Relaxed structures: P4/mmm MnAl(001) on Fm-3m LaBi(100)

13 cells of MnAl(001) on 5 of LaBi(100), with [2-30] along [01-3]; the film is strained by +4.2% and +4.2% in the plane and −4.6% along its normal. The learned potential PET-MAD placed the film on the substrate, for up to three pairs of terminations. DFT then relaxed up to 6 Å on each side of the interface, with the rest of the substrate held and the rest of the film rigid, and the same atoms of each slab alone.

The interface (52 Al, 20 Bi, 20 La and 52 Mn atoms), relaxed in r2SCAN+rVV10:
144
Lattice="4.6882 9.3764 0 -9.3764 4.6882 0 0 0 38.4" pbc="T T F"
Bi -0.005 0.016 7.175
Bi -4.693 4.704 7.175
Bi -0.005 4.704 7.175
Bi -4.693 9.392 7.175
Bi -0.005 9.392 7.175
La -2.348 2.364 7.309
La -7.036 7.052 7.309
La -2.348 7.052 7.309
La 2.34 7.052 7.309
La -2.348 11.74 7.309
La -0.002 0.012 10.464
Bi -2.351 2.354 10.521
La -4.69 4.701 10.464
La -0.002 4.701 10.464
Bi -7.039 7.042 10.521
Bi -2.351 7.042 10.521
Bi 2.337 7.042 10.521
La -4.69 9.389 10.464
La -0.002 9.389 10.464
Bi -2.351 11.73 10.521
Bi -9.374 4.686 13.745
Bi -4.711 9.398 13.75
La -2.347 2.381 13.822
Bi -4.692 4.701 13.844
Bi 0.001 4.726 13.757
La -7.032 7.033 13.816
La -2.362 7.047 13.818
La 2.34 7.051 13.786
Bi 0.016 9.398 13.751
La -2.326 11.738 13.819
La -4.615 13.991 16.946
La -0.05 4.816 16.976
La -4.805 9.341 16.956
La 0.085 9.455 16.962
Bi -2.34 7.189 17.144
Bi -2.196 2.329 17.179
Bi -7.152 7.061 17.179
Bi -2.375 11.603 17.222
La -4.671 4.7 17.259
Bi 2.353 7.089 17.455
Mn 1.88 5.18 19.702
Mn -8.557 6.007 19.725
Mn -6.022 7.334 19.742
Mn 0.384 7.684 19.702
Mn -3.474 8.768 19.736
Mn 2.879 9.221 19.663
Mn -4.955 11.376 19.66
Mn -2.419 12.852 19.745
Mn -3.254 2.387 19.762
Mn -0.742 3.718 19.785
Mn -2.149 6.236 19.761
Mn -1.082 10.334 19.759
Mn -4.632 4.856 19.984
Al -1.222 1.756 21.432
Al 1.323 3.253 21.43
Al -0.127 5.733 21.407
Al 2.404 7.203 21.404
Al -1.543 8.274 21.429
Al -5.508 9.37 21.375
Al 0.93 9.717 21.39
Al -3.04 10.819 21.429
Al -4.469 13.357 21.368
Al -5.186 2.864 21.494
Al -2.644 4.31 21.504
Al -6.64 5.409 21.479
Al -4.085 6.861 21.484
Mn -3.189 2.308 23.111
Mn -0.656 3.762 23.117
Mn 1.864 5.226 23.091
Mn -8.616 5.945 23.109
Mn -2.095 6.31 23.111
Mn -6.082 7.402 23.106
Mn 0.424 7.74 23.096
Mn -3.547 8.839 23.113
Mn 2.934 9.173 23.097
Mn -1.041 10.254 23.11
Mn -5.006 11.353 23.092
Mn -2.497 12.791 23.107
Mn -4.642 4.862 23.151
Al -1.211 1.792 24.772
Al -5.178 2.874 24.772
Al 1.314 3.235 24.772
Al -2.653 4.317 24.772
Al -6.62 5.399 24.772
Al -0.129 5.759 24.772
Al -4.096 6.841 24.772
Al 2.396 7.202 24.772
Al -1.571 8.284 24.772
Al -5.538 9.366 24.772
Al 0.953 9.726 24.772
Al -3.014 10.808 24.772
Al -4.456 13.333 24.772
Mn -3.194 2.333 26.451
Mn -0.67 3.776 26.451
Mn -4.637 4.858 26.451
Mn 1.855 5.218 26.451
Mn -8.604 5.94 26.451
Mn -2.112 6.3 26.451
Mn -6.079 7.382 26.451
Mn 0.412 7.743 26.451
Mn -3.555 8.825 26.451
Mn 2.937 9.185 26.451
Mn -1.03 10.267 26.451
Mn -4.997 11.349 26.451
Mn -2.473 12.792 26.451
Al -1.211 1.792 28.13
Al -5.178 2.874 28.13
Al 1.314 3.235 28.13
Al -2.653 4.317 28.13
Al -6.62 5.399 28.13
Al -0.129 5.759 28.13
Al -4.096 6.841 28.13
Al 2.396 7.202 28.13
Al -1.571 8.284 28.13
Al -5.538 9.366 28.13
Al 0.953 9.726 28.13
Al -3.014 10.808 28.13
Al -4.456 13.333 28.13
Mn -3.194 2.333 29.809
Mn -0.67 3.776 29.809
Mn -4.637 4.858 29.809
Mn 1.855 5.218 29.809
Mn -8.604 5.94 29.809
Mn -2.112 6.3 29.809
Mn -6.079 7.382 29.809
Mn 0.412 7.743 29.809
Mn -3.555 8.825 29.809
Mn 2.937 9.185 29.809
Mn -1.03 10.267 29.809
Mn -4.997 11.349 29.809
Mn -2.473 12.792 29.809
Al -1.211 1.792 31.487
Al -5.178 2.874 31.487
Al 1.314 3.235 31.487
Al -2.653 4.317 31.487
Al -6.62 5.399 31.487
Al -0.129 5.759 31.487
Al -4.096 6.841 31.487
Al 2.396 7.202 31.487
Al -1.571 8.284 31.487
Al -5.538 9.366 31.487
Al 0.953 9.726 31.487
Al -3.014 10.808 31.487
Al -4.456 13.333 31.487

The strained slab of P4/mmm MnAl(001) alone (52 Al and 52 Mn atoms), relaxed in r2SCAN+rVV10:
104
Lattice="4.6882 9.3764 0 -9.3764 4.6882 0 0 0 25.6" pbc="T T F"
Mn -3.201 2.493 6.924
Mn -0.677 3.936 6.924
Mn -4.644 5.017 6.924
Mn 1.847 5.378 6.924
Mn -8.611 6.099 6.924
Mn -2.119 6.46 6.924
Mn -6.086 7.542 6.924
Mn 0.405 7.902 6.924
Mn -3.562 8.984 6.924
Mn 2.929 9.345 6.924
Mn -1.038 10.427 6.924
Mn -5.005 11.509 6.924
Mn -2.48 12.951 6.924
Al -1.218 1.952 8.603
Al -5.185 3.034 8.603
Al 1.306 3.395 8.603
Al -2.66 4.476 8.603
Al -6.627 5.558 8.603
Al -0.136 5.919 8.603
Al -4.103 7.001 8.603
Al 2.388 7.362 8.603
Al -1.578 8.443 8.603
Al -5.545 9.525 8.603
Al 0.946 9.886 8.603
Al -3.021 10.968 8.603
Al -4.464 13.492 8.603
Mn -3.201 2.493 10.282
Mn -0.677 3.936 10.282
Mn -4.644 5.017 10.282
Mn 1.847 5.378 10.282
Mn -8.611 6.099 10.282
Mn -2.119 6.46 10.282
Mn -6.086 7.542 10.282
Mn 0.405 7.902 10.282
Mn -3.562 8.984 10.282
Mn 2.929 9.345 10.282
Mn -1.038 10.427 10.282
Mn -5.005 11.509 10.282
Mn -2.48 12.951 10.282
Al -1.218 1.952 11.961
Al -5.185 3.034 11.961
Al 1.306 3.395 11.961
Al -2.66 4.476 11.961
Al -6.627 5.558 11.961
Al -0.136 5.919 11.961
Al -4.103 7.001 11.961
Al 2.388 7.362 11.961
Al -1.578 8.443 11.961
Al -5.545 9.525 11.961
Al 0.946 9.886 11.961
Al -3.021 10.968 11.961
Al -4.464 13.492 11.961
Mn -3.201 2.493 13.639
Mn -0.677 3.936 13.639
Mn -4.644 5.017 13.639
Mn 1.847 5.378 13.639
Mn -8.611 6.099 13.639
Mn -2.119 6.46 13.639
Mn -6.086 7.542 13.639
Mn 0.405 7.902 13.639
Mn -3.562 8.984 13.639
Mn 2.929 9.345 13.639
Mn -1.038 10.427 13.639
Mn -5.005 11.509 13.639
Mn -2.48 12.951 13.639
Al -1.218 1.952 15.318
Al -5.185 3.034 15.318
Al 1.306 3.395 15.318
Al -2.66 4.476 15.318
Al -6.627 5.558 15.318
Al -0.136 5.919 15.318
Al -4.103 7.001 15.318
Al 2.388 7.362 15.318
Al -1.578 8.443 15.318
Al -5.545 9.525 15.318
Al 0.946 9.886 15.318
Al -3.021 10.968 15.318
Al -4.464 13.492 15.318
Mn -3.201 2.493 16.997
Mn -0.677 3.936 16.997
Mn -4.644 5.017 16.997
Mn 1.847 5.378 16.997
Mn -8.611 6.099 16.997
Mn -2.119 6.46 16.997
Mn -6.086 7.542 16.997
Mn 0.405 7.902 16.997
Mn -3.562 8.984 16.997
Mn 2.929 9.345 16.997
Mn -1.038 10.427 16.997
Mn -5.005 11.509 16.997
Mn -2.48 12.951 16.997
Al -1.218 1.952 18.676
Al -5.185 3.034 18.676
Al 1.306 3.395 18.676
Al -2.66 4.476 18.676
Al -6.627 5.558 18.676
Al -0.136 5.919 18.676
Al -4.103 7.001 18.676
Al 2.388 7.362 18.676
Al -1.578 8.443 18.676
Al -5.545 9.525 18.676
Al 0.946 9.886 18.676
Al -3.021 10.968 18.676
Al -4.464 13.492 18.676

The interface (52 Al, 20 Bi, 20 La and 52 Mn atoms), relaxed in r2SCAN+rVV10:
144
Lattice="4.6882 9.3764 0 -9.3764 4.6882 0 0 0 38.4" pbc="T T F"
Bi -0.005 0.016 6.964
Bi -4.693 4.704 6.964
Bi -0.005 4.704 6.964
Bi -4.693 9.392 6.964
Bi -0.005 9.392 6.964
La -2.348 2.364 7.098
La -7.036 7.052 7.098
La -2.348 7.052 7.098
La 2.34 7.052 7.098
La -2.348 11.74 7.098
La -0.002 0.012 10.253
Bi -2.351 2.354 10.31
La -4.69 4.701 10.253
La -0.002 4.701 10.253
Bi -7.039 7.042 10.31
Bi -2.351 7.042 10.31
Bi 2.337 7.042 10.31
La -4.69 9.389 10.253
La -0.002 9.389 10.253
Bi -2.351 11.73 10.31
Bi -4.691 9.384 13.538
Bi -0.008 0.006 13.57
La -2.347 2.353 13.598
Bi -4.685 4.698 13.575
Bi -0.001 4.691 13.573
La -7.034 7.027 13.604
La -2.333 7.041 13.604
La 2.327 7.039 13.603
Bi -0.004 9.39 13.571
La -2.347 11.743 13.603
La -4.689 9.383 16.773
La 0.04 4.539 16.871
La -4.536 4.736 16.875
Bi -6.983 6.955 16.928
Bi 2.259 6.987 16.923
Bi -2.265 7.089 16.927
La 4.534 9.338 16.862
La -0.047 9.534 16.865
Bi -2.397 11.807 16.92
Bi -2.344 2.345 16.969
Al -0.391 1.852 19.634
Al -4.343 2.863 19.641
Al -1.861 4.336 19.634
Al -3.32 6.898 19.614
Al 3.276 7.197 19.615
Al -7.203 8.001 19.614
Al 1.816 9.758 19.641
Al -2.216 10.781 19.611
Al -5.851 5.448 19.702
Al 0.723 5.841 19.705
Al -0.765 8.251 19.702
Al -3.574 13.338 19.709
Al -4.71 9.39 19.896
Mn 0.148 3.792 21.232
Mn -3.8 4.875 21.232
Mn 3.756 9.221 21.235
Mn -0.195 10.299 21.235
Mn -2.365 2.359 21.33
Mn -6.332 3.407 21.302
Mn -7.779 6 21.302
Mn -1.318 6.324 21.303
Mn -5.284 7.377 21.329
Mn 1.273 7.769 21.302
Mn -2.695 8.817 21.328
Mn -6.724 9.964 21.329
Mn -4.135 11.405 21.328
Al -4.347 2.9 22.947
Al -1.824 4.34 22.949
Al -5.792 5.402 22.949
Al 0.678 5.783 22.95
Al -4.709 9.39 22.939
Al 1.78 9.754 22.949
Al -3.629 13.379 22.95
Al -0.385 1.817 22.95
Al -3.281 6.852 22.966
Al 3.237 7.241 22.966
Al -7.249 7.961 22.966
Al -0.722 8.309 22.951
Al -2.172 10.82 22.967
Mn -2.366 2.358 24.614
Mn -6.333 3.44 24.614
Mn 0.158 3.801 24.614
Mn -3.808 4.883 24.614
Mn -7.775 5.965 24.614
Mn -1.284 6.325 24.614
Mn -5.251 7.407 24.614
Mn 1.24 7.768 24.614
Mn -2.727 8.85 24.614
Mn 3.765 9.21 24.614
Mn -6.694 9.931 24.614
Mn -0.202 10.292 24.614
Mn -4.169 11.374 24.614
Al -0.382 1.817 26.293
Al -4.349 2.899 26.293
Al -1.825 4.342 26.293
Al -5.792 5.423 26.293
Al 0.699 5.784 26.293
Al -3.268 6.866 26.293
Al 3.224 7.227 26.293
Al -7.234 7.948 26.293
Al -0.743 8.309 26.293
Al -4.71 9.39 26.293
Al 1.781 9.751 26.293
Al -2.186 10.833 26.293
Al -3.628 13.357 26.293
Mn -2.366 2.358 27.972
Mn -6.333 3.44 27.972
Mn 0.158 3.801 27.972
Mn -3.808 4.883 27.972
Mn -7.775 5.965 27.972
Mn -1.284 6.325 27.972
Mn -5.251 7.407 27.972
Mn 1.24 7.768 27.972
Mn -2.727 8.85 27.972
Mn 3.765 9.21 27.972
Mn -6.694 9.931 27.972
Mn -0.202 10.292 27.972
Mn -4.169 11.374 27.972
Al -0.382 1.817 29.651
Al -4.349 2.899 29.651
Al -1.825 4.342 29.651
Al -5.792 5.423 29.651
Al 0.699 5.784 29.651
Al -3.268 6.866 29.651
Al 3.224 7.227 29.651
Al -7.234 7.948 29.651
Al -0.743 8.309 29.651
Al -4.71 9.39 29.651
Al 1.781 9.751 29.651
Al -2.186 10.833 29.651
Al -3.628 13.357 29.651
Mn -2.366 2.358 31.329
Mn -6.333 3.44 31.329
Mn 0.158 3.801 31.329
Mn -3.808 4.883 31.329
Mn -7.775 5.965 31.329
Mn -1.284 6.325 31.329
Mn -5.251 7.407 31.329
Mn 1.24 7.768 31.329
Mn -2.727 8.85 31.329
Mn 3.765 9.21 31.329
Mn -6.694 9.931 31.329
Mn -0.202 10.292 31.329
Mn -4.169 11.374 31.329

The strained slab of P4/mmm MnAl(001) alone (52 Al and 52 Mn atoms), relaxed in r2SCAN+rVV10:
104
Lattice="4.6882 9.3764 0 -9.3764 4.6882 0 0 0 25.6" pbc="T T F"
Al -0.377 1.806 7.008
Al -4.344 2.888 7.008
Al -1.819 4.331 7.008
Al -5.787 5.413 7.008
Al 0.705 5.773 7.008
Al -3.262 6.855 7.008
Al 3.229 7.216 7.008
Al -7.229 7.937 7.008
Al -0.738 8.298 7.008
Al -4.705 9.38 7.008
Al 1.787 9.74 7.008
Al -2.18 10.822 7.008
Al -3.623 13.347 7.008
Mn -2.36 2.347 8.592
Mn -6.327 3.429 8.592
Mn 0.164 3.79 8.592
Mn -3.803 4.872 8.592
Mn -7.77 5.954 8.592
Mn -1.279 6.314 8.592
Mn -5.245 7.396 8.592
Mn 1.246 7.757 8.592
Mn -2.721 8.838 8.592
Mn 3.77 9.199 8.592
Mn -6.688 9.92 8.592
Mn -0.197 10.281 8.592
Mn -4.164 11.363 8.592
Al -0.377 1.806 10.265
Al -4.344 2.888 10.265
Al -1.819 4.331 10.265
Al -5.786 5.412 10.265
Al 0.705 5.773 10.265
Al -3.262 6.855 10.265
Al 3.229 7.216 10.265
Al -7.229 7.937 10.265
Al -0.738 8.298 10.265
Al -4.705 9.379 10.265
Al 1.787 9.74 10.265
Al -2.18 10.822 10.265
Al -3.623 13.346 10.265
Mn -2.361 2.347 11.961
Mn -6.327 3.429 11.961
Mn 0.164 3.79 11.961
Mn -3.803 4.872 11.961
Mn -7.77 5.953 11.961
Mn -1.279 6.314 11.961
Mn -5.246 7.396 11.961
Mn 1.246 7.757 11.961
Mn -2.721 8.838 11.961
Mn 3.77 9.199 11.961
Mn -6.688 9.92 11.961
Mn -0.197 10.281 11.961
Mn -4.164 11.363 11.961
Al -0.377 1.806 13.639
Al -4.344 2.888 13.639
Al -1.82 4.331 13.639
Al -5.787 5.412 13.639
Al 0.705 5.773 13.639
Al -3.262 6.855 13.639
Al 3.229 7.216 13.639
Al -7.229 7.937 13.639
Al -0.738 8.298 13.639
Al -4.705 9.379 13.639
Al 1.787 9.74 13.639
Al -2.18 10.822 13.639
Al -3.623 13.346 13.639
Mn -2.361 2.347 15.318
Mn -6.327 3.429 15.318
Mn 0.164 3.79 15.318
Mn -3.803 4.872 15.318
Mn -7.77 5.953 15.318
Mn -1.279 6.314 15.318
Mn -5.246 7.396 15.318
Mn 1.246 7.757 15.318
Mn -2.721 8.838 15.318
Mn 3.77 9.199 15.318
Mn -6.688 9.92 15.318
Mn -0.197 10.281 15.318
Mn -4.164 11.363 15.318
Al -0.377 1.806 16.997
Al -4.344 2.888 16.997
Al -1.82 4.331 16.997
Al -5.787 5.412 16.997
Al 0.705 5.773 16.997
Al -3.262 6.855 16.997
Al 3.229 7.216 16.997
Al -7.229 7.937 16.997
Al -0.738 8.298 16.997
Al -4.705 9.379 16.997
Al 1.787 9.74 16.997
Al -2.18 10.822 16.997
Al -3.623 13.346 16.997
Mn -2.361 2.347 18.676
Mn -6.327 3.429 18.676
Mn 0.164 3.79 18.676
Mn -3.803 4.872 18.676
Mn -7.77 5.953 18.676
Mn -1.279 6.314 18.676
Mn -5.246 7.396 18.676
Mn 1.246 7.757 18.676
Mn -2.721 8.838 18.676
Mn 3.77 9.199 18.676
Mn -6.688 9.92 18.676
Mn -0.197 10.281 18.676
Mn -4.164 11.363 18.676
